Relaxed surfaces of CuAg5 (P-62m)

Miller indices refer to the conventional cell with roughly a = 4.9 Å, c = 4.7 Å. A slab's termination, or an adsorbate's site, needn't be the most stable one. Unless it was free, the lattice is the bulk crystal's, which may come from another functional.

A (0001) slab (10 Ag and 2 Cu atoms), relaxed in r2SCAN with the first 6 atoms held:
12
Lattice="4.9314 0 0 -2.4657 4.2707 0 0 0 21.4118" pbc="T T F"
Ag 3.311 0 5.978
Ag 0.81 1.403 5.978
Ag -1.656 2.868 5.978
Cu 0 0 8.287
Ag 2.466 1.424 8.287
Ag 0 2.847 8.287
Ag 3.315 0 10.598
Ag 0.808 1.4 10.598
Ag -1.658 2.871 10.598
Cu 0 0 12.77
Ag 2.466 1.424 12.952
Ag 0 2.847 12.952

A (0001) slab with H added as an adsorbate (30 Ag, 6 Cu and 1 H atoms), relaxed in r2SCAN with the first 18 atoms held:
37
Lattice="0 8.5414 0 -7.3971 4.2707 0 0 0 21.4118" pbc="T T F"
Ag -1.656 2.868 5.978
Ag -4.086 4.271 5.978
Ag -6.587 5.674 5.978
Ag -1.656 5.674 5.978
Ag -4.121 7.138 5.978
Ag -6.552 8.541 5.978
Ag -1.62 8.541 5.978
Ag -4.121 9.945 5.978
Ag -6.587 11.409 5.978
Cu 0 0 8.287
Ag -2.466 1.424 8.287
Ag -4.931 2.847 8.287
Ag 0 2.847 8.287
Cu -2.466 4.271 8.287
Ag -4.931 5.694 8.287
Ag 0 5.694 8.287
Ag -2.466 7.118 8.287
Cu -4.931 8.541 8.287
Ag -1.657 2.865 10.597
Ag -4.058 4.271 10.622
Ag -6.593 5.684 10.615
Ag -1.657 5.677 10.597
Ag -4.12 7.138 10.608
Ag -6.544 8.541 10.606
Ag -1.613 8.541 10.613
Ag -4.12 9.945 10.608
Ag -6.593 11.399 10.615
Cu -7.392 4.271 12.781
Cu -2.468 4.271 12.837
Cu -4.915 8.541 12.779
Ag -4.924 2.845 12.954
Ag -4.924 5.696 12.954
Ag -7.382 7.085 12.994
Ag -2.473 7.132 12.956
Ag -7.382 9.998 12.994
Ag -2.473 9.951 12.956
H -1.071 4.271 13.731

A (0001) slab with H added as an adsorbate (30 Ag, 6 Cu and 1 H atoms), relaxed in r2SCAN with the first 18 atoms held:
37
Lattice="0 8.5414 0 -7.3971 4.2707 0 0 0 21.4118" pbc="T T F"
Ag -1.656 2.868 5.978
Ag -4.086 4.271 5.978
Ag -6.587 5.674 5.978
Ag -1.656 5.674 5.978
Ag -4.121 7.138 5.978
Ag -6.552 8.541 5.978
Ag -1.62 8.541 5.978
Ag -4.121 9.945 5.978
Ag -6.587 11.409 5.978
Cu 0 0 8.287
Ag -2.466 1.424 8.287
Ag -4.931 2.847 8.287
Ag 0 2.847 8.287
Cu -2.466 4.271 8.287
Ag -4.931 5.694 8.287
Ag 0 5.694 8.287
Ag -2.466 7.118 8.287
Cu -4.931 8.541 8.287
Ag -1.656 2.855 10.619
Ag -4.097 4.264 10.619
Ag -6.592 5.664 10.573
Ag -1.664 5.66 10.6
Ag -4.136 7.122 10.621
Ag -6.558 8.52 10.621
Ag -1.61 8.535 10.621
Ag -4.129 9.93 10.588
Ag -6.598 11.414 10.621
Cu -2.472 4.261 12.782
Cu -0.002 8.539 12.84
Cu -4.926 8.55 12.779
Ag -0.024 2.857 12.995
Ag -4.911 5.678 12.995
Ag -0.006 5.686 12.954
Ag -2.47 7.108 12.954
Ag -2.496 9.951 12.959
Ag -4.929 11.355 12.959
H -6.71 5.46 13.76

A (0001) slab with H added as an adsorbate (30 Ag, 6 Cu and 1 H atoms), relaxed in r2SCAN with the first 18 atoms held:
37
Lattice="0 8.5414 0 -7.3971 4.2707 0 0 0 21.4118" pbc="T T F"
Ag -1.656 2.868 5.978
Ag -4.086 4.271 5.978
Ag -6.587 5.674 5.978
Ag -1.656 5.674 5.978
Ag -4.121 7.138 5.978
Ag -6.552 8.541 5.978
Ag -1.62 8.541 5.978
Ag -4.121 9.945 5.978
Ag -6.587 11.409 5.978
Cu 0 0 8.287
Ag -2.466 1.424 8.287
Ag -4.931 2.847 8.287
Ag 0 2.847 8.287
Cu -2.466 4.271 8.287
Ag -4.931 5.694 8.287
Ag 0 5.694 8.287
Ag -2.466 7.118 8.287
Cu -4.931 8.541 8.287
Ag -1.654 2.864 10.615
Ag -4.09 4.271 10.615
Ag -6.591 5.667 10.604
Ag -1.654 5.677 10.615
Ag -4.122 7.14 10.615
Ag -6.55 8.541 10.615
Ag -1.612 8.541 10.604
Ag -4.122 9.943 10.615
Ag -6.591 11.416 10.604
Cu 0 0 12.799
Cu -2.466 4.271 12.787
Cu -4.931 8.541 12.787
Ag -2.473 1.428 12.966
Ag -4.924 2.843 12.966
Ag 0 2.855 12.966
Ag -4.924 5.698 12.966
Ag 0 5.686 12.966
Ag -2.473 7.114 12.966
H 0 0 14.302

A (0001) slab with CO added as an adsorbate (30 Ag, 1 C, 6 Cu and 1 O atoms), relaxed in r2SCAN with the first 18 atoms held:
38
Lattice="0 8.5414 0 -7.3971 4.2707 0 0 0 21.4118" pbc="T T F"
Ag -1.656 2.868 5.978
Ag -4.086 4.271 5.978
Ag -6.587 5.674 5.978
Ag -1.656 5.674 5.978
Ag -4.121 7.138 5.978
Ag -6.552 8.541 5.978
Ag -1.62 8.541 5.978
Ag -4.121 9.945 5.978
Ag -6.587 11.409 5.978
Cu 0 0 8.287
Ag -2.466 1.424 8.287
Ag -4.931 2.847 8.287
Ag 0 2.847 8.287
Cu -2.466 4.271 8.287
Ag -4.931 5.694 8.287
Ag 0 5.694 8.287
Ag -2.466 7.118 8.287
Cu -4.931 8.541 8.287
Ag -1.658 2.871 10.609
Ag -4.085 4.272 10.61
Ag -6.595 5.663 10.636
Ag -1.658 5.674 10.61
Ag -4.126 7.147 10.593
Ag -6.545 8.544 10.593
Ag -1.606 8.543 10.636
Ag -4.127 9.94 10.593
Ag -6.596 11.425 10.637
Cu -2.467 4.273 12.792
Cu -4.933 8.545 12.78
Cu -0.002 0.004 12.886
Ag -2.492 1.443 12.959
Ag -4.91 2.838 12.96
Ag -0.003 2.88 12.959
Ag -4.908 5.71 12.96
Ag -0.003 5.671 12.96
Ag -2.491 7.105 12.96
C -0.013 0.023 14.727
O -0.021 0.037 15.869

A (0001) slab with CO added as an adsorbate (30 Ag, 1 C, 6 Cu and 1 O atoms), relaxed in r2SCAN with the first 18 atoms held:
38
Lattice="0 8.5414 0 -7.3971 4.2707 0 0 0 21.4118" pbc="T T F"
Ag -2.466 1.424 5.936
Ag -4.931 2.847 5.936
Ag 0 2.847 5.936
Ag -4.931 5.694 5.936
Ag 0 5.694 5.936
Ag -2.466 7.118 5.936
Cu 0 0 6.113
Cu -2.466 4.271 6.113
Cu -4.931 8.541 6.113
Ag -1.662 2.878 8.287
Ag -4.074 4.271 8.287
Ag -6.593 5.663 8.287
Ag -1.662 5.663 8.287
Ag -4.127 7.149 8.287
Ag -6.539 8.541 8.287
Ag -1.608 8.541 8.287
Ag -4.127 9.934 8.287
Ag -6.593 11.42 8.287
Ag -0.002 2.849 10.603
Ag -4.929 2.851 10.591
Cu -2.476 4.271 10.597
Ag -4.929 5.69 10.591
Ag -0.002 5.693 10.603
Ag -2.457 7.136 10.632
Cu -4.937 8.541 10.614
Ag -2.457 9.947 10.631
Cu -0.044 8.541 10.658
Ag -1.664 2.881 12.907
Ag -4.098 4.271 12.917
Ag -6.583 5.682 12.905
Ag -1.664 5.66 12.907
Ag -4.15 7.13 12.904
Ag -6.569 8.541 12.929
Ag -4.15 9.953 12.904
Ag -6.583 11.401 12.905
Ag -1.633 8.542 13.019
C -1.748 8.552 15.21
O -1.812 8.572 16.34
